Relaxed structures: I4/mmm Hf3Te2(001) on R-3m Bi(01-12)

8 cells of Hf3Te2(001) on 5 of Bi(01-12), with [110] along [4-3-11]; the film is strained by +2.9% and −2.8% in the plane and +0.3% along its normal. The learned potential PET-MAD placed the film on the substrate, for up to three pairs of terminations. DFT then relaxed up to 6 Å on each side of the interface, with the rest of the substrate held and the rest of the film rigid, and the same atoms of each slab alone.

The interface (40 Bi, 48 Hf and 32 Te atoms), relaxed in r2SCAN+rVV10:
120
Lattice="-9.0474 4.7916 0 -4.5237 -9.5832 0 0 0 43.2" pbc="T T F"
Bi -9.057 -6.556 7.5
Bi -4.533 -6.556 7.5
Bi -9.057 -1.764 7.5
Bi -4.533 -1.764 7.5
Bi -9.057 3.027 7.5
Bi -11.318 -4.536 7.563
Bi -6.794 -4.536 7.563
Bi -2.271 -4.536 7.563
Bi -6.794 0.256 7.563
Bi -2.271 0.256 7.563
Bi -9.055 -6.973 10.577
Bi -4.531 -6.974 10.577
Bi -11.317 -4.241 10.614
Bi -6.793 -4.241 10.614
Bi -2.27 -4.241 10.614
Bi -9.055 -2.182 10.577
Bi -4.531 -2.182 10.577
Bi -6.793 0.551 10.614
Bi -2.27 0.551 10.614
Bi -9.055 2.61 10.577
Bi -8.979 -6.583 13.976
Bi -4.446 -6.583 13.95
Bi -6.743 -4.522 13.998
Bi -2.214 -4.521 14.028
Bi -8.971 -1.8 13.976
Bi -4.447 -1.798 14.006
Bi -6.74 0.268 13.999
Bi -2.215 0.271 14.022
Bi -8.97 2.999 13.956
Bi -11.268 -4.513 14.063
Bi -8.996 -6.925 17.064
Bi -4.475 -6.918 17.053
Bi -6.703 -4.181 17.097
Bi -2.181 -4.18 17.125
Bi -8.992 -2.134 17.08
Bi -4.481 -2.131 17.101
Bi -6.697 0.615 17.091
Bi -2.17 0.615 17.11
Bi -8.999 2.65 17.052
Bi -11.226 -4.169 17.168
Te -4.684 -7.592 20.588
Te -9.194 -5.194 20.564
Te -5.807 -4.003 20.586
Te -2.414 -2.796 20.584
Te -10.341 -1.602 20.57
Te -6.947 -0.407 20.569
Te -3.554 0.793 20.58
Te -8.072 3.184 20.567
Hf -6.944 -6.399 21.914
Hf -3.547 -5.194 21.909
Hf -11.463 -4.001 21.898
Hf -8.074 -2.802 21.906
Hf -4.682 -1.603 21.9
Hf -1.286 -0.404 21.9
Hf -9.202 0.791 21.912
Hf -5.814 1.993 21.904
Hf -4.675 -7.59 23.625
Hf -9.204 -5.194 23.619
Hf -5.819 -4.005 23.625
Hf -2.411 -2.794 23.624
Hf -10.332 -1.604 23.621
Hf -6.942 -0.409 23.621
Hf -3.557 0.785 23.623
Hf -8.075 3.192 23.62
Hf -6.942 -6.395 25.346
Hf -3.549 -5.197 25.346
Hf -11.466 -3.999 25.346
Hf -8.073 -2.801 25.346
Hf -4.68 -1.603 25.346
Hf -1.287 -0.405 25.346
Hf -9.204 0.792 25.346
Hf -5.811 1.99 25.346
Te -4.682 -7.594 26.664
Te -9.206 -5.198 26.664
Te -5.813 -4 26.664
Te -2.42 -2.802 26.664
Te -10.336 -1.604 26.664
Te -6.944 -0.406 26.664
Te -3.551 0.792 26.664
Te -8.075 3.187 26.664
Te -6.944 -6.396 29.768
Te -3.552 -5.199 29.768
Te -11.468 -4.001 29.768
Te -8.075 -2.803 29.768
Te -4.683 -1.605 29.768
Te -1.29 -0.407 29.768
Te -9.206 0.791 29.768
Te -5.814 1.989 29.768
Hf -4.681 -7.595 31.086
Hf -9.204 -5.199 31.086
Hf -5.811 -4.001 31.086
Hf -2.419 -2.803 31.086
Hf -10.335 -1.606 31.086
Hf -6.942 -0.408 31.086
Hf -3.55 0.79 31.086
Hf -8.073 3.186 31.086
Hf -6.942 -6.398 32.784
Hf -3.549 -5.2 32.784
Hf -11.466 -4.002 32.784
Hf -8.073 -2.804 32.784
Hf -4.68 -1.607 32.784
Hf -1.288 -0.409 32.784
Hf -9.204 0.789 32.784
Hf -5.811 1.987 32.784
Hf -4.678 -7.595 34.467
Hf -9.202 -5.199 34.467
Hf -5.809 -4.001 34.467
Hf -2.417 -2.803 34.467
Hf -10.333 -1.605 34.467
Hf -6.94 -0.407 34.467
Hf -3.547 0.791 34.467
Hf -8.071 3.186 34.467
Te -6.939 -6.397 35.791
Te -3.547 -5.199 35.791
Te -11.463 -4.002 35.791
Te -8.07 -2.804 35.791
Te -4.678 -1.606 35.791
Te -1.285 -0.408 35.791
Te -9.201 0.79 35.791
Te -5.808 1.988 35.791

The strained slab of I4/mmm Hf3Te2(001) alone (48 Hf and 32 Te atoms), relaxed in r2SCAN+rVV10:
80
Lattice="-9.0474 4.7916 0 -4.5237 -9.5832 0 0 0 28.8" pbc="T T F"
Te -4.679 -7.591 6.774
Te -9.202 -5.195 6.774
Te -5.81 -3.997 6.774
Te -2.417 -2.799 6.774
Te -10.333 -1.601 6.774
Te -6.941 -0.404 6.774
Te -3.548 0.794 6.774
Te -8.071 3.19 6.774
Hf -6.941 -6.393 8.101
Hf -3.548 -5.195 8.101
Hf -11.464 -3.998 8.101
Hf -8.072 -2.8 8.101
Hf -4.679 -1.602 8.101
Hf -1.286 -0.404 8.101
Hf -9.203 0.794 8.101
Hf -5.81 1.992 8.101
Hf -4.679 -7.591 9.809
Hf -9.203 -5.196 9.809
Hf -5.81 -3.998 9.809
Hf -2.417 -2.8 9.809
Hf -10.334 -1.602 9.809
Hf -6.941 -0.404 9.809
Hf -3.548 0.794 9.809
Hf -8.072 3.189 9.809
Hf -6.941 -6.393 11.531
Hf -3.548 -5.195 11.531
Hf -11.465 -3.997 11.531
Hf -8.072 -2.799 11.531
Hf -4.679 -1.601 11.531
Hf -1.286 -0.404 11.531
Hf -9.203 0.794 11.531
Hf -5.81 1.992 11.531
Te -4.681 -7.592 12.848
Te -9.204 -5.196 12.848
Te -5.812 -3.998 12.848
Te -2.419 -2.8 12.848
Te -10.335 -1.602 12.848
Te -6.943 -0.404 12.848
Te -3.55 0.793 12.848
Te -8.074 3.189 12.848
Te -6.944 -6.394 15.952
Te -3.551 -5.197 15.952
Te -11.467 -3.999 15.952
Te -8.074 -2.801 15.952
Te -4.682 -1.603 15.952
Te -1.289 -0.405 15.952
Te -9.205 0.793 15.952
Te -5.812 1.991 15.952
Hf -4.679 -7.593 17.27
Hf -9.203 -5.197 17.27
Hf -5.81 -3.999 17.27
Hf -2.418 -2.802 17.27
Hf -10.334 -1.604 17.27
Hf -6.941 -0.406 17.27
Hf -3.549 0.792 17.27
Hf -8.072 3.188 17.27
Hf -6.941 -6.396 18.968
Hf -3.548 -5.198 18.968
Hf -11.465 -4 18.968
Hf -8.072 -2.802 18.968
Hf -4.679 -1.605 18.968
Hf -1.286 -0.407 18.968
Hf -9.203 0.791 18.968
Hf -5.81 1.989 18.968
Hf -4.677 -7.593 20.652
Hf -9.201 -5.197 20.652
Hf -5.808 -3.999 20.652
Hf -2.416 -2.801 20.652
Hf -10.332 -1.603 20.652
Hf -6.939 -0.405 20.652
Hf -3.547 0.793 20.652
Hf -8.07 3.188 20.652
Te -6.938 -6.395 21.975
Te -3.546 -5.197 21.975
Te -11.462 -4 21.975
Te -8.069 -2.802 21.975
Te -4.676 -1.604 21.975
Te -1.284 -0.406 21.975
Te -9.2 0.792 21.975
Te -5.807 1.99 21.975
